Relaxed point defects in LuTaO4 (C2/c)

Each is one defect in a periodic cell, named by the atoms that it adds and removes. Nearby atoms may have rearranged, and its site needn't be the most stable one. Unless it was free, the lattice is the bulk crystal's, which may come from another functional.

One Lu vacancy (Lu9O40Ta10, charge -3), loosely relaxed in r2SCAN:
59
Lattice="7.0714 5.4154 3.8022 7.0714 -5.4154 3.8022 3.1529 5.4154 -7.5746" pbc="T T T"
O 4.142 5.025 -6.508
O 5.544 3.114 -5.074
O 5.948 5.792 -4.826
Lu 7.596 3.959 -4.694
Ta 4.141 4.32 -4.726
O 2.765 3.073 -4.442
O 10.808 7.715 -3.194
O 7.269 2.436 -3.09
O 11.175 5.096 -2.973
O 4.381 5.047 -2.933
Ta 6.041 1.126 -2.845
Ta 9.398 6.544 -2.829
O 7.622 5.097 -2.686
O 11.527 2.437 -2.568
O 4.543 2.239 -2.464
O 7.989 7.715 -2.464
O 9.589 5.76 -1.073
O 6.086 0.359 -1.029
O 9.181 3.128 -1.035
Lu 11.202 3.96 -0.963
Lu 7.781 -1.383 -0.946
O 2.487 0.36 -0.857
Lu 4.288 3.957 -0.944
Ta 7.768 4.257 -0.924
Ta 14.658 4.32 -0.932
O 5.913 5.767 -0.784
O 12.85 5.792 -0.834
O 9.452 0.213 -0.724
O 13.255 3.113 -0.586
O 6.322 3.14 -0.521
O 4.03 2.24 0.579
O 11.005 2.265 0.65
O 4.445 -0.373 0.85
O 14.654 5.023 0.849
O 7.95 5.071 0.827
Ta 9.546 1.132 0.933
Lu 9.594 6.82 0.943
Ta 2.531 1.128 0.958
Lu 6.051 1.405 0.973
Lu 13.024 1.422 0.994
O 7.696 -0.343 1.089
O 11.2 5.043 1.067
O 8.109 2.261 1.35
O 9.324 -2.274 2.436
O 12.774 3.142 2.542
O 5.81 3.073 2.556
O 9.732 0.351 2.701
Ta 7.876 -1.158 2.839
O 6.464 -2.288 2.949
Lu 7.865 4.032 2.862
Ta 11.359 4.325 2.859
O 6.056 0.343 2.989
O 9.943 3.142 3.175
O 14.608 2.261 4.369
Lu 9.692 1.423 4.725
O 11.265 -0.37 4.849
Ta 13.17 1.133 4.786
O 11.711 2.265 5.069
O 13.265 0.212 6.441

One Ta vacancy (Lu10O40Ta9, charge -5), loosely relaxed in r2SCAN:
59
Lattice="7.0714 5.4154 3.8022 7.0714 -5.4154 3.8022 3.1529 5.4154 -7.5746" pbc="T T T"
O 4.054 5.229 -6.594
Ta 4.036 4.072 -5.011
O 5.971 5.84 -4.896
O 5.666 3.176 -4.837
Lu 7.691 4.076 -4.689
O 2.597 3.055 -4.346
O 7.376 2.34 -3.139
O 11.407 5.078 -2.918
O 7.797 8.162 -2.867
Ta 5.954 1.183 -2.825
Lu 9.396 1.439 -2.828
O 10.999 8.164 -2.786
O 7.384 5.078 -2.737
O 11.416 2.34 -2.514
O 4.465 2.243 -2.435
O 9.123 3.094 -1.325
Lu 7.71 -1.481 -0.975
O 6.059 0.345 -1.024
Lu 11.105 4.074 -0.966
Ta 7.821 4.424 -1.01
O 2.512 0.345 -0.859
O 9.448 0.257 -0.939
Lu 4.285 3.99 -0.941
O 13.128 3.176 -0.817
O 9.42 5.58 -0.82
O 12.82 5.841 -0.76
O 6.398 3.155 -0.61
Ta 14.76 4.07 -0.645
O 10.994 2.218 0.542
O 4.104 2.243 0.555
O 11.237 -0.496 0.734
O 4.397 -0.372 0.835
Ta 9.657 0.937 0.904
Ta 2.614 1.183 0.942
Lu 13.111 1.485 0.888
O 7.681 5.034 0.918
O 14.739 5.229 0.937
O 7.963 -0.383 1
Lu 6.196 1.435 0.957
Lu 9.444 6.851 0.966
O 11.244 5.045 1.083
O 8.275 2.206 1.318
O 9.243 -2.259 2.532
O 5.975 3.055 2.466
O 12.729 3.114 2.534
O 6.22 0.164 2.739
O 9.818 0.374 2.77
Ta 7.817 -0.991 2.927
Lu 7.931 3.934 2.893
Ta 11.356 4.329 2.861
O 12.894 0.376 2.954
O 6.519 -2.323 3.246
O 9.983 3.113 3.187
O 14.438 2.207 4.405
Ta 13.056 0.938 4.818
Lu 9.601 1.484 4.833
O 11.475 -0.497 4.99
O 11.717 2.216 5.182
O 13.265 0.257 6.661

One Ta vacancy (Lu10O40Ta9, charge -4, atomic moments summing to 0.9 μB), loosely relaxed in r2SCAN:
59
Lattice="7.0714 5.4154 3.8022 7.0714 -5.4154 3.8022 3.1529 5.4154 -7.5746" pbc="T T T"
O 4.046 5.186 -6.578
O 5.65 3.185 -4.943
Ta 4.047 4.137 -4.927
O 5.977 5.836 -4.899
Lu 7.693 4.069 -4.697
O 2.622 3.07 -4.353
O 7.363 2.319 -3.17
O 11.425 5.057 -2.917
Ta 5.953 1.161 -2.815
Lu 9.398 1.436 -2.828
O 7.837 8.115 -2.83
O 10.951 8.117 -2.82
O 7.366 5.053 -2.737
O 4.484 2.262 -2.46
O 11.432 2.321 -2.483
O 9.116 3.08 -1.328
O 6.073 0.331 -1.021
Lu 11.102 4.07 -0.958
Ta 7.821 4.412 -1.011
Lu 7.721 -1.459 -0.947
O 2.499 0.331 -0.863
O 9.449 0.279 -0.92
Lu 4.285 3.98 -0.942
O 9.421 5.57 -0.827
O 12.815 5.838 -0.759
O 13.145 3.185 -0.709
Ta 14.747 4.14 -0.734
O 6.389 3.152 -0.602
O 10.979 2.234 0.566
O 4.086 2.262 0.581
O 11.282 -0.461 0.732
O 4.404 -0.361 0.822
Ta 9.62 0.981 0.921
Ta 2.615 1.161 0.931
Lu 13.077 1.438 0.902
O 7.68 5.044 0.912
O 14.747 5.183 0.919
O 7.961 -0.372 1.008
Lu 6.168 1.427 0.964
Lu 9.474 6.842 0.955
O 11.239 5.055 1.097
O 8.245 2.228 1.325
O 9.253 -2.264 2.523
O 5.949 3.069 2.473
O 12.748 3.111 2.511
O 6.219 0.154 2.746
O 9.823 0.373 2.758
Ta 7.821 -1.002 2.931
Lu 7.921 3.955 2.868
Ta 11.356 4.309 2.861
O 12.888 0.374 2.965
O 6.527 -2.335 3.248
O 9.964 3.111 3.212
O 14.467 2.23 4.399
Ta 13.093 0.982 4.801
Lu 9.63 1.441 4.821
O 11.43 -0.462 4.99
O 11.731 2.232 5.158
O 13.264 0.279 6.641

One interstitial O atom (Lu10O41Ta10, charge -2), loosely relaxed in r2SCAN:
61
Lattice="7.0714 5.4154 3.8022 7.0714 -5.4154 3.8022 3.1529 5.4154 -7.5746" pbc="T T T"
O 3.997 5.103 -6.468
O 5.505 3.087 -4.948
O 6.029 5.721 -4.878
Lu 7.586 3.973 -4.773
Ta 4.129 4.319 -4.681
O 2.705 3.145 -4.386
O 7.405 2.313 -3.163
O 10.78 7.705 -3.136
O 4.411 5.005 -2.931
O 11.231 5.104 -2.936
Ta 5.942 1.177 -2.8
Lu 9.427 1.397 -2.791
Ta 9.403 6.516 -2.801
O 7.61 5.037 -2.699
O 11.484 2.309 -2.552
O 4.528 2.355 -2.46
O 8.005 7.695 -2.44
O 9.15 3.062 -1.219
O 6.139 0.349 -1.075
O 9.546 5.721 -1.028
Lu 7.701 -1.391 -0.902
O 2.445 0.366 -0.887
Lu 4.284 4.036 -0.946
Ta 7.732 4.263 -0.931
Ta 14.705 4.345 -0.901
Lu 11.196 3.955 -0.8
O 5.947 5.749 -0.832
O 12.976 5.789 -0.786
O 9.33 0.352 -0.72
O 6.303 3.109 -0.642
O 13.32 3.161 -0.572
O 11.231 1.962 0.125
O 3.996 2.299 0.579
O 4.435 -0.332 0.768
O 7.822 5.085 0.816
Ta 2.627 1.075 0.929
Lu 5.995 1.364 0.948
Ta 9.599 1.414 0.931
Lu 13.084 1.363 0.94
O 14.895 5.077 0.888
Lu 9.58 6.875 0.943
O 11.345 5.295 1.025
O 7.569 -0.413 1.109
O 7.923 2.211 1.278
O 9.953 3.422 1.391
O 9.318 -2.204 2.465
O 5.838 3.124 2.523
O 12.662 3.105 2.453
O 9.749 0.525 2.646
Ta 11.215 4.26 2.742
Lu 7.998 3.913 2.781
Ta 7.874 -1.095 2.855
O 6.036 0.344 3.006
O 6.506 -2.289 3.21
O 9.906 3.262 3.727
O 14.568 2.28 4.397
Ta 13.183 1.082 4.764
Lu 9.706 1.424 4.807
O 11.386 -0.331 4.859
O 11.795 2.251 5.178
O 13.36 0.34 6.551

One interstitial O atom (Lu10O41Ta10, charge -1, atomic moments summing to 0.9 μB), loosely relaxed in r2SCAN:
61
Lattice="7.0714 5.4154 3.8022 7.0714 -5.4154 3.8022 3.1529 5.4154 -7.5746" pbc="T T T"
O 3.982 5.101 -6.497
O 5.504 3.09 -4.951
O 5.968 5.73 -4.87
Lu 7.579 3.977 -4.752
Ta 4.123 4.327 -4.707
O 2.71 3.136 -4.412
O 7.378 2.296 -3.151
O 10.805 7.698 -3.172
O 11.244 5.091 -2.966
Ta 5.93 1.142 -2.843
Lu 9.419 1.411 -2.808
Ta 9.395 6.541 -2.83
O 7.592 5.06 -2.714
O 11.475 2.31 -2.565
O 4.521 2.309 -2.486
O 7.989 7.716 -2.481
O 9.172 3.116 -1.241
O 6.051 0.316 -1.082
O 9.569 5.749 -1.071
Lu 4.282 4.019 -0.962
Lu 11.251 3.984 -0.96
Lu 7.73 -1.403 -0.916
O 2.488 0.375 -0.88
Ta 7.73 4.271 -0.946
Ta 14.713 4.316 -0.919
O 9.357 0.349 -0.781
O 5.944 5.754 -0.832
O 12.92 5.764 -0.819
O 6.302 3.116 -0.658
O 13.316 3.135 -0.614
O 11.133 2.106 0.224
O 4.01 2.308 0.587
O 4.469 -0.308 0.83
O 7.879 5.081 0.81
O 11.393 -0.357 0.859
Ta 2.636 1.092 0.928
Ta 9.574 1.302 0.947
Lu 6.021 1.391 0.946
Lu 13.042 1.399 0.937
O 14.838 5.085 0.868
Lu 9.568 6.858 0.926
O 11.288 5.164 0.999
O 7.672 -0.359 1.082
O 7.966 2.24 1.185
O 9.964 3.217 1.87
O 9.319 -2.227 2.461
O 5.862 3.108 2.527
O 12.703 3.101 2.51
O 9.737 0.488 2.699
Ta 7.883 -1.105 2.833
Lu 7.965 3.951 2.819
Ta 11.334 4.332 2.8
O 6.064 0.337 2.986
O 6.496 -2.286 3.191
O 9.924 3.384 3.864
O 14.573 2.29 4.41
Ta 13.185 1.09 4.759
Lu 9.708 1.409 4.806
O 11.387 -0.349 4.861
O 11.786 2.24 5.176
O 13.359 0.322 6.541

One interstitial O atom (Lu10O41Ta10, charge -3, atomic moments summing to 0.8 μB), relaxed in r2SCAN:
61
Lattice="7.0714 5.4154 3.8022 7.0714 -5.4154 3.8022 3.1529 5.4154 -7.5746" pbc="T T T"
O 3.994 5.101 -6.477
O 5.507 3.092 -4.956
O 6.025 5.722 -4.879
Lu 7.599 3.974 -4.772
Ta 4.124 4.314 -4.685
O 2.706 3.138 -4.38
O 7.387 2.333 -3.155
O 10.77 7.697 -3.151
O 4.42 4.989 -2.941
O 11.254 5.096 -2.938
Ta 5.94 1.169 -2.793
Lu 9.415 1.411 -2.786
O 7.668 5.094 -2.755
Ta 9.389 6.491 -2.783
O 11.487 2.303 -2.554
O 4.518 2.338 -2.462
O 8.01 7.709 -2.419
O 9.177 3.032 -1.268
O 6.124 0.337 -1.065
Lu 4.321 4.013 -0.951
O 9.602 5.715 -1.009
Lu 7.701 -1.397 -0.905
O 2.457 0.368 -0.891
Ta 7.724 4.279 -0.935
Ta 14.699 4.365 -0.901
O 5.899 5.75 -0.857
Lu 11.168 3.94 -0.815
O 12.984 5.802 -0.788
O 9.344 0.338 -0.725
O 13.318 3.171 -0.564
O 6.274 3.081 -0.546
O 11.242 1.96 0.141
O 3.981 2.297 0.592
O 4.432 -0.331 0.771
Ta 2.625 1.067 0.93
Lu 5.997 1.38 0.946
Ta 9.597 1.418 0.921
Lu 13.107 1.362 0.937
O 7.786 5.133 0.866
O 14.869 5.087 0.903
Lu 9.553 6.865 0.941
O 11.363 5.281 1.024
O 7.585 -0.418 1.088
O 7.928 2.203 1.307
O 9.944 3.429 1.396
O 9.32 -2.199 2.454
O 5.823 3.129 2.528
O 12.658 3.102 2.453
O 9.758 0.539 2.633
Ta 11.217 4.26 2.744
Ta 7.875 -1.081 2.846
Lu 7.987 3.91 2.782
O 6.106 0.337 2.985
O 6.517 -2.288 3.211
O 9.902 3.273 3.737
O 14.559 2.29 4.376
Ta 13.19 1.059 4.739
Lu 9.706 1.432 4.802
O 11.372 -0.333 4.851
O 11.802 2.248 5.191
O 13.302 0.338 6.567

One interstitial Lu atom (Lu11O40Ta10, charge +3), loosely relaxed in r2SCAN:
61
Lattice="7.0714 5.4154 3.8022 7.0714 -5.4154 3.8022 3.1529 5.4154 -7.5746" pbc="T T T"
O 4.064 5.064 -6.48
O 5.556 3.046 -4.981
O 5.967 5.67 -4.882
Lu 7.616 3.941 -4.771
Ta 4.142 4.267 -4.703
O 2.723 3.093 -4.44
O 7.401 2.302 -3.178
O 10.798 7.699 -3.138
Ta 5.972 1.155 -2.866
O 11.181 5.035 -2.934
Lu 9.396 1.402 -2.828
Ta 9.397 6.496 -2.828
O 7.612 5.035 -2.724
O 4.548 2.321 -2.514
O 11.391 2.301 -2.478
O 7.994 7.699 -2.52
O 6.05 0.423 -1.061
O 9.138 3.023 -1.134
O 9.523 5.706 -1.059
Lu 7.735 -1.444 -0.989
Ta 14.651 4.267 -0.954
O 9.354 0.254 -0.925
Lu 4.283 3.878 -0.942
Lu 11.177 3.942 -0.887
Ta 7.772 4.292 -0.921
O 2.519 0.422 -0.824
O 12.826 5.669 -0.775
O 6.022 5.866 -0.776
O 13.237 3.046 -0.678
O 6.335 3.162 -0.598
O 4.019 2.321 0.629
Lu 13.198 1.356 0.718
O 10.95 2.174 0.738
Ta 9.35 1.087 0.791
O 14.728 5.065 0.822
O 11.336 -0.34 0.864
O 4.483 -0.236 0.887
O 7.877 5.092 0.879
Lu 9.593 6.885 0.915
O 7.761 -0.323 1.037
Ta 2.594 1.155 0.981
Lu 6.045 1.47 1.002
O 11.157 5.181 1.03
O 8.096 2.337 1.292
O 9.304 -2.254 2.513
O 12.68 3.284 2.451
O 5.845 3.093 2.554
O 9.617 0.45 2.693
Ta 7.868 -1.123 2.836
Lu 11.356 1.677 2.858
Lu 7.904 3.971 2.906
Ta 11.356 4.644 2.86
O 6.117 0.291 2.977
O 6.502 -2.392 3.051
O 10.032 3.284 3.267
O 14.614 2.337 4.427
O 11.376 -0.339 4.855
Ta 13.36 1.087 4.929
Lu 9.513 1.356 5.003
O 11.759 2.173 4.981
O 13.357 0.254 6.644

One interstitial Lu atom (Lu11O40Ta10, charge +2, atomic moments summing to 0.8 μB), loosely relaxed in r2SCAN:
61
Lattice="7.0714 5.4154 3.8022 7.0714 -5.4154 3.8022 3.1529 5.4154 -7.5746" pbc="T T T"
O 4.057 5.06 -6.483
O 5.527 3.086 -4.977
O 5.948 5.686 -4.86
Lu 7.609 3.934 -4.765
Ta 4.129 4.32 -4.668
O 2.741 3.115 -4.404
O 7.384 2.289 -3.181
O 10.771 7.707 -3.165
Ta 5.971 1.126 -2.86
O 11.149 5.036 -2.926
Lu 9.396 1.409 -2.828
Ta 9.396 6.478 -2.829
O 7.643 5.037 -2.732
O 4.546 2.294 -2.509
O 11.408 2.288 -2.476
O 8.021 7.707 -2.493
O 9.138 3.045 -1.165
O 6.059 0.395 -1.06
Lu 7.747 -1.435 -0.979
Ta 14.664 4.32 -0.989
O 9.533 5.718 -1.043
O 9.402 0.265 -0.904
Lu 4.284 3.824 -0.942
Lu 11.183 3.934 -0.893
Ta 7.767 4.312 -0.911
O 2.511 0.395 -0.826
O 12.846 5.686 -0.797
O 6.116 5.84 -0.806
O 13.267 3.086 -0.682
O 6.345 3.151 -0.597
O 4.021 2.294 0.624
Lu 13.207 1.41 0.736
O 10.985 2.201 0.703
Ta 9.367 1.119 0.829
O 14.736 5.061 0.825
O 4.454 -0.264 0.88
O 11.333 -0.312 0.934
O 7.915 5.101 0.892
Lu 9.58 6.866 0.924
O 7.724 -0.315 1.026
Ta 2.596 1.125 0.975
Lu 6.059 1.45 0.993
O 11.186 5.152 1.037
O 8.085 2.357 1.308
O 9.295 -2.265 2.513
O 5.827 3.115 2.518
O 12.693 3.229 2.496
O 9.524 0.425 2.724
Ta 7.873 -1.104 2.827
Lu 11.356 1.547 2.86
Lu 7.893 3.98 2.896
Ta 11.356 4.562 2.859
O 6.106 0.302 2.961
O 6.502 -2.372 3.081
O 10.018 3.229 3.221
O 14.624 2.357 4.412
O 11.379 -0.311 4.786
Ta 13.343 1.119 4.891
Lu 9.503 1.41 4.983
O 11.725 2.201 5.016
O 13.31 0.265 6.624

One interstitial Ta atom (Lu10O40Ta11, charge +5), loosely relaxed in r2SCAN:
61
Lattice="7.0714 5.4154 3.8022 7.0714 -5.4154 3.8022 3.1529 5.4154 -7.5746" pbc="T T T"
O 4.087 5.081 -6.491
O 5.927 5.545 -4.888
Lu 7.587 3.974 -4.797
Ta 4.123 4.168 -4.762
O 5.526 2.814 -4.689
O 2.67 3.035 -4.496
O 7.508 2.424 -3.067
Lu 6.099 6.639 -3.073
O 10.876 7.752 -3.096
Ta 6.085 1.272 -3.012
O 11.241 5.016 -3.004
Ta 9.388 6.619 -2.856
Lu 9.432 1.342 -2.836
O 7.559 5.036 -2.691
O 11.36 2.377 -2.63
O 7.917 7.766 -2.576
O 4.446 1.937 -2.247
O 9.531 5.705 -1.164
O 6.208 0.595 -1.116
O 9.253 2.94 -1.097
Lu 7.726 -1.362 -0.966
Ta 4.295 -0.058 -1.031
Ta 7.877 4.198 -0.989
O 9.409 0.232 -0.896
O 13.265 2.847 -0.889
Lu 11.224 3.934 -0.925
Lu 4.282 3.976 -0.935
Ta 14.674 4.163 -0.902
O 2.397 0.611 -0.806
O 12.84 5.552 -0.756
O 6.332 3.283 -0.587
O 4.107 2.151 0.45
O 7.765 5.17 0.743
O 11.271 -0.485 0.793
Ta 9.45 1.042 0.843
O 14.71 5.129 0.806
Lu 9.452 6.878 0.824
O 4.552 -0.304 0.87
O 11.103 2.154 0.85
Lu 6.162 1.487 1.035
O 10.901 4.954 0.985
O 7.857 -0.253 1.138
Ta 2.578 1.228 1.077
O 8.231 2.364 1.282
O 9.318 -2.132 2.426
O 12.636 3.623 2.505
O 5.908 3.028 2.607
O 9.973 0.759 2.776
O 6.405 -2.493 2.944
Ta 7.781 -1.232 2.863
O 12.718 0.771 2.946
Ta 11.343 2.324 2.855
Lu 7.92 4.051 2.851
O 6.1 0.273 3.023
O 10.045 3.594 3.206
O 14.473 2.37 4.379
O 11.443 -0.45 4.937
Ta 13.256 1.065 4.875
O 11.594 2.185 4.867
Lu 9.523 1.22 4.992
O 13.329 0.232 6.602

One interstitial Ta atom (Lu10O40Ta11, charge +4, atomic moments summing to 0.8 μB), loosely relaxed in r2SCAN:
61
Lattice="7.0714 5.4154 3.8022 7.0714 -5.4154 3.8022 3.1529 5.4154 -7.5746" pbc="T T T"
O 4.077 5.061 -6.506
O 5.561 2.986 -4.935
O 5.929 5.649 -4.895
Lu 7.571 3.981 -4.767
Ta 4.135 4.236 -4.75
O 2.701 3.066 -4.508
O 10.859 7.706 -3.159
O 7.429 2.361 -3.14
Lu 6.128 6.75 -3.107
O 11.185 5.018 -2.96
Ta 5.957 1.251 -2.924
Lu 9.39 1.373 -2.81
Ta 9.412 6.564 -2.838
O 7.556 5.058 -2.7
O 11.372 2.343 -2.559
O 7.971 7.74 -2.556
O 4.522 2.37 -2.51
O 9.205 3.022 -1.153
O 6.046 0.518 -1.094
O 9.524 5.72 -1.097
Lu 7.748 -1.421 -0.982
Ta 7.835 4.252 -0.964
O 9.376 0.245 -0.912
Lu 4.28 3.958 -0.928
Lu 11.213 3.969 -0.908
Ta 14.679 4.231 -0.894
O 2.525 0.483 -0.828
O 12.867 5.644 -0.772
O 13.241 3.007 -0.737
O 6.338 3.23 -0.585
O 4.036 2.344 0.603
O 11.252 -0.355 0.809
O 11.041 2.208 0.774
O 7.782 5.136 0.798
O 14.745 5.098 0.842
O 4.497 -0.176 0.907
Ta 9.422 0.994 0.855
Lu 9.552 6.925 0.883
Ta 2.602 1.21 0.993
Lu 6.097 1.517 1.008
O 11.144 5.247 0.99
O 7.793 -0.311 1.091
O 8.204 2.317 1.311
O 9.289 -2.199 2.476
O 12.645 3.383 2.523
O 5.895 3.073 2.588
O 9.817 0.516 2.816
Ta 11.299 1.92 2.773
Ta 11.389 4.853 2.845
O 6.422 -2.467 2.93
Ta 7.79 -1.193 2.861
Lu 7.911 4.004 2.86
O 6.103 0.279 3.006
O 12.779 0.622 2.954
O 10.073 3.379 3.159
O 14.546 2.319 4.349
O 11.665 2.208 4.843
O 11.483 -0.361 4.946
Ta 13.277 1.106 4.937
Lu 9.554 1.292 4.986
O 13.384 0.273 6.642

O in place of one Lu atom (Lu9O41Ta10, charge +1), loosely relaxed in r2SCAN:
60
Lattice="7.0714 5.4154 3.8022 7.0714 -5.4154 3.8022 3.1529 5.4154 -7.5746" pbc="T T T"
O 4.208 4.987 -6.474
O 5.625 3.072 -4.916
Lu 7.605 4.062 -4.768
O 5.964 5.789 -4.84
Ta 4.198 4.31 -4.685
O 2.822 3.036 -4.432
O 10.815 7.672 -3.152
O 7.418 2.368 -3.002
O 11.117 5.04 -2.988
Ta 5.869 0.908 -2.836
Ta 9.408 6.477 -2.836
O 7.561 5.127 -2.717
O 11.498 2.411 -2.613
O 4.633 2.267 -2.469
O 8.033 7.706 -2.49
O 8.628 2.024 -2.361
O 8.987 3.065 -1.527
Lu 7.813 -1.427 -0.967
O 6.111 0.314 -1.028
Lu 11.256 3.921 -1.019
Ta 14.711 4.307 -0.97
O 9.497 5.583 -1.048
Lu 4.278 3.97 -0.911
O 12.794 5.711 -0.875
O 2.569 0.322 -0.845
Ta 7.563 4.561 -0.84
O 9.486 0.17 -0.717
O 6.051 5.822 -0.714
O 13.285 3.093 -0.638
O 6.373 3.167 -0.565
O 10.927 2.295 0.53
O 4.062 2.272 0.604
O 4.476 -0.358 0.842
O 14.621 5.042 0.819
O 11.459 -0.324 0.911
O 7.959 5.129 0.939
Ta 2.56 1.134 0.952
Ta 9.57 1.056 0.983
Lu 6.103 1.417 0.958
Lu 13.022 1.466 0.953
Lu 9.606 6.827 0.957
O 7.775 -0.333 1.098
O 11.315 5.061 1.077
O 8.181 2.3 1.212
O 9.346 -2.319 2.454
O 5.88 3.086 2.523
O 12.768 3.119 2.51
O 6.453 -2.381 2.775
Ta 7.882 -1.206 2.823
O 9.727 0.298 2.76
Lu 7.89 4.023 2.913
Ta 11.343 4.267 2.913
O 6.081 0.316 2.97
O 9.929 3.08 3.142
O 14.662 2.28 4.341
Lu 9.689 1.394 4.733
O 11.373 -0.301 4.86
Ta 13.186 1.282 4.966
O 11.66 2.343 5.016
O 13.263 0.264 6.555

O in place of one Lu atom (Lu9O41Ta10, charge -1), loosely relaxed in r2SCAN:
60
Lattice="7.0714 5.4154 3.8022 7.0714 -5.4154 3.8022 3.1529 5.4154 -7.5746" pbc="T T T"
O 4.191 4.989 -6.488
O 5.602 3.097 -4.937
O 5.943 5.816 -4.841
Lu 7.593 4.05 -4.742
Ta 4.176 4.326 -4.686
O 2.821 3.038 -4.443
O 10.805 7.683 -3.18
O 7.391 2.391 -3.101
O 11.126 5.066 -2.988
Ta 5.915 0.989 -2.828
Ta 9.39 6.514 -2.836
O 7.513 5.172 -2.711
O 11.488 2.432 -2.629
O 8.011 7.733 -2.489
O 4.605 2.267 -2.445
O 8.551 2.004 -2.271
O 8.982 3.182 -1.543
O 9.506 5.643 -1.065
Lu 7.816 -1.408 -0.955
O 6.092 0.338 -1.023
Lu 11.209 3.927 -1.017
Ta 14.676 4.306 -0.95
O 2.544 0.343 -0.856
Lu 4.271 3.975 -0.902
Ta 7.586 4.522 -0.86
O 12.775 5.756 -0.847
O 9.493 0.169 -0.691
O 6.015 5.815 -0.692
O 13.246 3.121 -0.619
O 6.355 3.177 -0.556
O 10.914 2.305 0.543
O 4.044 2.257 0.59
O 4.459 -0.364 0.847
O 14.615 5.048 0.831
O 11.473 -0.33 0.918
Ta 2.535 1.145 0.947
O 8.007 5.095 0.904
Lu 9.618 6.834 0.946
Ta 9.55 1.077 0.979
Lu 6.076 1.422 0.969
Lu 12.999 1.481 0.966
O 7.73 -0.341 1.111
O 11.297 5.076 1.07
O 8.141 2.274 1.255
O 9.343 -2.289 2.434
O 5.844 3.087 2.534
O 12.765 3.14 2.529
O 6.447 -2.365 2.784
Ta 7.876 -1.204 2.835
O 9.734 0.323 2.754
Lu 7.878 4.019 2.892
Ta 11.339 4.3 2.894
O 6.047 0.326 2.985
O 9.929 3.112 3.151
O 14.666 2.271 4.339
Lu 9.674 1.416 4.743
O 11.295 -0.325 4.876
Ta 13.179 1.283 4.938
O 11.651 2.329 5.033
O 13.271 0.247 6.501

O in place of one Lu atom (Lu9O41Ta10, charge -3), loosely relaxed in r2SCAN:
60
Lattice="7.0714 5.4154 3.8022 7.0714 -5.4154 3.8022 3.1529 5.4154 -7.5746" pbc="T T T"
O 4.137 5.055 -6.5
O 5.571 3.141 -5.162
O 6.004 5.825 -4.864
Lu 7.622 4.036 -4.801
Ta 4.185 4.321 -4.715
O 2.799 3.08 -4.428
O 7.382 2.156 -3.651
O 10.806 7.713 -3.178
O 4.603 4.957 -2.955
O 11.212 5.104 -3.03
Ta 5.979 1.012 -2.807
Ta 9.436 6.508 -2.819
O 7.693 4.929 -2.67
O 11.477 2.439 -2.567
O 4.616 2.256 -2.489
O 8.017 7.638 -2.412
O 7.464 2.23 -2.176
O 9.64 5.694 -1.067
O 6.035 0.31 -0.974
Lu 4.297 4.013 -0.96
Lu 11.256 3.955 -0.976
Ta 14.641 4.355 -0.956
Lu 7.815 -1.383 -0.929
O 2.498 0.375 -0.882
Ta 7.774 4.186 -0.868
O 12.821 5.752 -0.879
O 5.991 5.774 -0.797
O 9.513 0.229 -0.647
O 9.251 3.084 -0.649
O 13.279 3.106 -0.612
O 6.268 3.234 -0.323
O 3.993 2.266 0.559
O 11.124 2.269 0.723
O 4.42 -0.365 0.824
O 7.963 5.113 0.843
Ta 2.506 1.151 0.934
Ta 9.513 1.332 0.884
O 14.623 4.964 0.868
Lu 9.604 6.821 0.93
Lu 6 1.43 1.002
Lu 13.074 1.383 0.984
O 7.658 -0.294 1.059
O 11.315 5.072 1.071
O 8.002 2.282 1.461
O 9.357 -2.249 2.404
O 9.777 0.41 2.584
O 5.777 3.1 2.596
O 12.823 3.126 2.563
Ta 7.91 -1.123 2.771
O 6.493 -2.244 2.888
Lu 7.834 4.065 2.882
Ta 11.397 4.284 2.863
O 6.02 0.369 2.988
O 9.923 3.155 3.127
O 14.653 2.285 4.373
Lu 9.712 1.431 4.68
O 11.27 -0.324 4.81
Ta 13.201 1.158 4.764
O 11.737 2.308 4.981
O 13.248 0.245 6.429

O in place of one Lu atom (Lu9O41Ta10, charge -5), loosely relaxed in r2SCAN:
60
Lattice="7.0714 5.4154 3.8022 7.0714 -5.4154 3.8022 3.1529 5.4154 -7.5746" pbc="T T T"
O 4.143 4.965 -6.528
O 5.607 3.116 -5.058
O 5.911 5.832 -4.853
Ta 4.211 4.314 -4.705
Lu 7.721 3.869 -4.548
O 2.832 3.091 -4.391
O 10.712 7.585 -3.173
O 7.305 2.332 -3.059
O 11.379 5.105 -3.059
O 4.494 4.995 -2.936
Ta 6.016 1.065 -2.834
Ta 9.36 6.287 -2.806
O 7.279 5.179 -2.659
O 11.459 2.369 -2.631
O 9.255 4.125 -2.572
O 8.039 7.62 -2.464
O 4.567 2.222 -2.438
Lu 11.045 3.882 -1.089
Lu 7.865 -1.437 -0.99
O 6.082 0.334 -1.014
Lu 4.319 4.016 -0.956
Ta 7.854 4.216 -0.993
Ta 14.554 4.292 -0.979
O 2.467 0.333 -0.876
O 9.641 5.772 -0.947
O 12.805 5.802 -0.826
O 9.487 0.207 -0.73
O 13.159 3.1 -0.617
O 6.351 3.161 -0.558
O 9.105 2.88 -0.525
O 3.994 2.217 0.533
Ta 9.45 1.269 0.848
O 11.035 2.262 0.752
O 7.936 5.03 0.804
O 14.615 4.96 0.833
O 4.406 -0.405 0.852
Ta 2.51 1.091 0.933
O 7.707 -0.37 1.028
Lu 5.981 1.373 0.963
Lu 13.007 1.448 1.037
Lu 9.638 6.802 0.971
O 11.23 5.013 1.09
O 7.929 2.163 1.553
O 9.355 -2.244 2.413
O 5.699 3.048 2.517
O 6.571 -2.447 2.615
O 9.75 0.403 2.581
O 12.812 3.142 2.609
Ta 7.897 -1.156 2.777
O 6.044 0.233 2.922
Lu 7.763 3.965 2.864
Ta 11.347 4.276 2.871
O 12.883 0.418 3.142
O 9.887 3.141 3.165
O 14.737 2.218 4.239
Lu 9.661 1.409 4.677
O 11.083 -0.449 4.837
Ta 13.243 1.242 4.831
O 11.672 2.233 5.059
O 13.212 0.171 6.404
